Computed properties of Ca2Al2Te5 (P-3m1)

Ca2Al2Te5 was modelled from Ca2Al2Se5 (P-3m1; itself a constructed crystal) by replacing Se by Te.

VASP relaxed the cell in HSE06+D3, with PBE PAW potentials (Al, Ca_sv, Te_GW), a 450 eV cutoff, Gaussian smearing of 0.02 eV, 25% exact exchange screened at 0.2 1/Å, and energies, forces and stresses corrected to twice the k-points along each axis by r2SCAN's change. A copy was also relaxed with r2SCAN+D3(BJ) (VASP) and the machine-learned potential PET-MAD-S 1.6+D3(BJ).

Computing times, on virtual CPUs of a shared Intel Xeon server
Method | k-points | One run
HSE06+D3 (VASP) | 3×3×1 | not given
r2SCAN+D3(BJ) (VASP) | 6×6×2 | not given
rSCAN (GPAW) | 6×6×2 | 8.7 min on 2 CPUs
MN12-SX (VASP) | 4×4×1 | not given
PET-MAD-S 1.6+D3(BJ) | n/a | under 1 s on 1 CPU
One run is the wall time to compute the 9-atom cell from scratch, at fixed geometry with those k-points, plus any analysis of its bands, orbitals and charges, which differs between methods. Semilocal runs correct the energies, forces and stresses of HSE06+D3 (VASP) for a coarse k-mesh, and a single run's time leaves them out.

Spin-orbit coupling is left out of the properties listed below, though the crystal holds Te. HSE06+D3 (VASP): In tests on layered crystals, this functional mostly had a layer's own lattice within 1%, but put the layers 2 to 3% too far apart. The HSE06+D3 k-mesh is coarse, which can put its gap about 0.1 eV off.

The crystal is trigonal (P-3m1). Its primitive cell in extended XYZ format, in Å:
9
Lattice="4.3299 0 0 -2.1649 3.7498 0 0 0 18.2878" pbc="T T T"
Al 0 2.5 12.11
Al 2.165 1.25 6.178
Ca 0 2.5 1.893
Ca 2.165 1.25 16.395
Te 0 0 0
Te 0 2.5 7.296
Te 2.165 1.25 10.992
Te 0 2.5 14.61
Te 2.165 1.25 3.677

Method | Band gap (eV) | Formation energy (eV/atom) | Volume per atom (Å³) | Bulk modulus (GPa)
HSE06+D3 | 1.12 | n/a | 32.99 | 23
r2SCAN+D3(BJ) | 0.83 | −1.088 | 32.66 | 28
PET-MAD-S 1.6+D3(BJ) | n/a | −1.116 | 32.46 | 31

In HSE06+D3 the gap is direct; the valence edge is mainly Te p; the conduction edge is mainly Te s and Al s. All-electron LDA in the program FLEUR disagrees on the band gap, giving 0.20 eV. Rev-vdW-DF2 in the program VASP disagrees on the band gap, giving 0.30 eV.

At 0 K, rev-vdW-DF2 in the program VASP finds no imaginary vibration at the zone centre.